Relaxed structures from a DFT study of an O vacancy holding one H in amorphous InGaZnO4 (cooled at 3 K/ps)

They can include metastable forms and reference structures, such as a clean host or a free molecule. Learned potentials proposed many of the starting structures, and made any amorphous part.

A periodic cell (Ga24HIn24O95Zn24, charge +1), relaxed in r2SCAN:
168
Lattice="12.8569 0 0 0 12.8569 0 0 0 12.8569" pbc="T T T"
O 3.879 12.715 0.113
In 8.103 2.975 0.202
Ga 9.671 7.435 0.188
O 9.82 9.226 0.245
Ga 2.547 1.221 0.303
Zn 2.422 11.185 0.381
O 1.186 12.718 0.445
Zn 10.25 0.026 0.531
O 6.526 4.515 0.697
O 6.679 9.32 0.704
Zn 0.01 6.878 0.753
O 3.871 7.243 0.845
Ga 4.75 4.119 0.907
O 10.997 6.403 0.931
Zn 4.47 9.074 0.947
O 8.055 6.89 1.033
In 5.612 0.638 1.051
Zn 0.319 3.707 1.136
O 0.158 8.822 1.089
O 4.166 2.296 1.196
O 1.145 5.451 1.41
Zn 7.578 10.96 1.391
In 11.182 10.199 1.488
O 7.17 1.829 1.701
O 1.498 2.154 1.718
O 9.372 3.983 1.662
O 9.309 11.658 1.768
O 11.269 0.811 2.021
Ga 6.857 8.105 2.169
O 2.86 10.406 2.164
O 6.032 11.809 2.183
In 0.356 0.263 2.334
Zn 10.47 2.495 2.36
In 7.798 5.194 2.392
O 4.036 4.745 2.463
Ga 10.912 5.361 2.483
O 11.886 3.796 2.779
O 5.102 8.803 2.794
In 1.271 9.234 2.83
O 0.022 11.06 2.854
In 2.927 3.041 2.958
In 4.18 6.8 2.997
O 6.335 6.528 3.112
Ga 1.218 5.88 3.153
O 8.093 8.94 3.241
In 4.577 10.897 3.286
O 2.211 7.403 3.393
O 10.877 9.424 3.397
Zn 9.554 12.623 3.43
Ga 7.404 2.199 3.473
O 9.491 6.056 3.508
O 12.3 6.292 3.587
O 9.186 1.748 3.762
Zn 9.767 7.985 3.75
O 7.167 3.941 4.009
O 1.661 4.357 4.128
O 3.92 12.724 4.285
O 0.909 0.731 4.36
O 6.453 0.976 4.397
Ga 7.699 9.877 4.726
O 3.916 2.781 4.756
Zn 6.126 5.378 4.814
In 11.886 10.584 4.782
O 8.483 11.558 4.824
O 10.984 12.525 4.807
Zn 12.727 3.956 4.858
O 0.453 8.844 4.901
O 5.919 10.565 4.941
O 4.285 5.853 5.133
Ga 4.799 1.289 5.159
Zn 9.665 2.569 5.393
In 2.266 12.326 5.441
Ga 12.287 0.775 5.456
Zn 9.374 5.898 5.478
In 12.387 7.078 5.537
O 3.109 10.257 5.554
O 11.705 2.532 5.665
Zn 3.013 4.252 5.675
O 10.393 7.551 5.707
In 6.767 12.291 5.879
O 0.652 11.199 6.127
O 7.437 6.122 6.182
O 5.216 8.208 6.328
O 8.02 8.966 6.268
Ga 1.576 9.436 6.286
Ga 4.747 9.943 6.335
O 9.57 4.205 6.358
O 12.843 5.302 6.383
Zn 9.757 12.139 6.474
H 1.748 3.393 6.586
O 5.631 0.976 6.826
Ga 4.072 6.72 6.818
O 10.952 10.573 6.771
O 9.451 1.34 6.975
O 2.493 7.776 6.967
Zn 9.854 8.972 7.02
Ga 6.829 7.703 7.126
O 2.786 0.448 7.161
O 12.244 0.377 7.294
O 3.411 5.015 7.523
O 8.061 11.939 7.53
In 7.969 4.609 7.567
O 5.354 11.101 7.584
In 11.23 2.261 7.826
O 0.509 9.327 7.869
In 1.26 4.676 7.989
Ga 12.418 11.104 7.993
Zn 1.198 0.942 8.086
O 5.546 6.47 8.12
Zn 4.802 3.766 8.227
In 7.785 1.112 8.251
O 6.896 3.088 8.413
In 4.43 0.295 8.485
O 0.311 2.653 8.606
Ga 1.734 8.096 8.66
O 10.234 8.324 8.787
O 7.352 8.457 8.766
In 7.024 10.691 8.945
O 3.946 2.276 9.067
O 8.704 5.717 9.069
O 0.744 6.645 9.057
O 1.006 12.068 9.123
O 2.852 9.375 9.343
O 6.333 0.028 9.467
O 10.244 2.952 9.535
Zn 11.778 7.421 9.473
Ga 8.771 7.479 9.47
O 11.462 11.171 9.615
Ga 5.215 6.356 9.93
Ga 2.288 11.014 9.9
O 8.765 0.631 10.097
O 1.664 4.404 10.1
O 5.222 4.514 10.091
O 3.736 12.082 10.192
O 11.548 5.651 10.269
Zn 6.874 3.535 10.401
Zn 9.911 4.751 10.356
O 5.706 10.067 10.544
O 3.606 7.026 10.591
O 8.41 10.365 10.578
In 0.392 2.664 10.742
In 3.466 3.402 10.734
Zn 4.153 8.882 10.717
Ga 10.156 1.598 10.792
O 11.927 1.094 10.894
Ga 0.374 5.532 10.973
In 10.387 9.948 10.97
Ga 7.193 0.461 11.062
O 11.856 8.502 11.092
In 12.683 12.057 11.132
O 6.234 7.113 11.245
O 8.876 7.463 11.331
O 2.198 1.951 11.53
O 8.334 4.366 11.453
O 1.351 10.632 11.502
In 7.232 8.97 11.599
Ga 4.844 11.51 11.599
O 6.62 2.09 11.699
O 1.235 6.889 11.966
Zn 0.597 8.911 11.97
O 12.734 4.057 12.159
Zn 7.309 5.889 12.23
Ga 3.048 6.422 12.319
O 3.855 10.06 12.319
O 6.481 12.194 12.32
O 3.609 4.647 12.408
O 9.602 1.611 12.533
O 11.264 11.416 12.534

A periodic cell (Ga24HIn24O95Zn24, charge +1), relaxed in HSE06:
168
Lattice="12.8569 0 0 0 12.8569 0 0 0 12.8569" pbc="T T T"
O 3.878 12.725 0.124
In 8.068 2.966 0.186
Ga 9.658 7.446 0.176
Ga 2.542 1.224 0.329
O 9.837 9.23 0.251
Zn 2.421 11.198 0.412
Zn 10.245 0.015 0.544
O 1.206 12.728 0.519
O 6.499 4.517 0.68
O 6.68 9.318 0.689
Zn 0.006 6.874 0.764
O 3.877 7.242 0.839
Ga 4.737 4.113 0.914
O 10.983 6.412 0.894
Zn 4.456 9.078 0.947
O 8.042 6.901 1.01
In 5.597 0.623 1.075
Zn 0.311 3.72 1.089
O 0.153 8.822 1.096
O 4.162 2.294 1.209
O 1.175 5.455 1.395
Zn 7.577 10.945 1.418
In 11.191 10.201 1.489
O 9.277 3.955 1.635
O 7.142 1.824 1.695
O 1.496 2.166 1.723
O 9.307 11.649 1.776
O 11.249 0.777 2.059
Ga 6.847 8.111 2.157
O 2.862 10.372 2.181
O 6.01 11.789 2.18
Zn 10.457 2.501 2.309
In 0.341 0.27 2.363
In 7.775 5.196 2.359
Ga 10.91 5.369 2.446
O 11.844 3.809 2.543
O 4.024 4.744 2.468
O 5.098 8.803 2.792
In 1.265 9.214 2.831
In 2.904 3.052 2.939
O 0.025 11.05 2.854
In 4.159 6.807 2.97
Ga 1.177 5.841 3.145
O 6.32 6.534 3.076
O 8.067 8.954 3.238
In 4.571 10.882 3.294
O 2.188 7.372 3.374
O 10.871 9.435 3.39
Zn 9.581 12.648 3.423
Ga 7.419 2.224 3.457
O 9.477 6.063 3.453
O 12.282 6.319 3.531
Zn 9.752 7.996 3.718
O 9.194 1.773 3.767
O 7.143 3.96 3.979
O 1.675 4.369 4.147
O 3.911 12.703 4.281
O 0.9 0.712 4.385
O 6.458 1.005 4.384
O 3.858 2.741 4.739
Ga 7.685 9.889 4.727
Zn 6.163 5.434 4.794
In 11.89 10.574 4.768
O 8.472 11.566 4.819
O 10.984 12.513 4.827
O 0.455 8.826 4.901
O 5.915 10.592 4.955
Ga 4.794 1.279 5.12
O 4.319 5.912 5.124
Zn 9.736 2.56 5.402
Zn 0.296 3.779 5.424
Zn 9.345 5.894 5.414
Ga 12.293 0.728 5.494
In 12.364 7.053 5.471
In 2.272 12.32 5.451
Zn 3.134 4.328 5.581
O 3.107 10.262 5.582
O 10.39 7.529 5.661
O 11.754 2.496 5.755
In 6.776 12.321 5.858
O 0.647 11.197 6.093
O 7.429 6.119 6.21
O 8.023 8.953 6.243
O 9.565 4.221 6.304
O 5.223 8.232 6.321
Ga 1.567 9.438 6.278
Ga 4.75 9.962 6.349
O 0.065 5.423 6.507
Zn 9.741 12.102 6.465
H 1.621 3.357 6.552
O 5.596 0.955 6.79
Ga 4.069 6.753 6.816
O 10.954 10.55 6.751
O 9.477 1.338 6.999
O 2.507 7.795 6.998
Zn 9.862 8.939 6.989
Ga 6.821 7.712 7.118
O 2.778 0.411 7.181
O 12.253 0.319 7.331
O 3.384 4.963 7.448
O 8.041 11.949 7.519
In 8.021 4.594 7.553
O 5.348 11.09 7.618
In 11.257 2.173 7.894
O 0.519 9.353 7.863
Ga 12.4 11.097 7.987
Zn 1.214 0.914 8.125
In 1.305 4.76 8.07
O 5.476 6.503 8.12
Zn 4.802 3.741 8.224
In 7.819 1.106 8.265
O 6.927 3.085 8.38
In 4.441 0.285 8.475
O 0.338 2.636 8.629
Ga 1.729 8.14 8.672
O 10.223 8.259 8.737
O 7.349 8.459 8.746
In 7.014 10.693 8.947
O 3.949 2.262 9.076
O 8.665 5.701 9.084
O 0.782 6.684 9.121
O 0.992 12.055 9.159
O 6.345 0.046 9.447
O 2.83 9.397 9.389
O 10.261 2.933 9.549
Zn 11.772 7.424 9.479
Ga 8.756 7.471 9.458
O 11.424 11.159 9.596
Ga 5.2 6.354 9.932
Ga 2.288 11.036 9.947
O 8.762 0.644 10.118
O 1.697 4.41 10.111
O 5.213 4.512 10.061
O 11.562 5.648 10.247
O 3.747 12.093 10.194
Zn 9.922 4.75 10.348
Zn 6.893 3.56 10.368
O 3.622 7.034 10.627
O 5.71 10.075 10.556
O 8.403 10.349 10.56
In 0.413 2.647 10.745
In 3.483 3.384 10.744
Zn 4.15 8.894 10.729
Ga 10.156 1.6 10.822
O 11.93 1.089 10.897
Ga 0.379 5.54 10.972
In 10.367 9.949 10.988
Ga 7.169 0.485 11.052
O 11.861 8.547 11.061
In 12.638 12.033 11.09
O 6.27 7.106 11.201
O 8.893 7.51 11.312
O 8.337 4.367 11.451
O 1.331 10.665 11.532
O 2.206 1.96 11.553
In 7.225 8.968 11.589
Ga 4.839 11.521 11.61
O 6.616 2.119 11.662
O 1.229 6.889 11.977
Zn 0.584 8.923 11.983
O 12.746 4.057 12.107
Zn 7.3 5.881 12.228
Ga 3.034 6.412 12.333
O 3.849 10.079 12.324
O 6.46 12.23 12.311
O 3.621 4.643 12.399
O 11.258 11.415 12.528
O 9.596 1.611 12.552
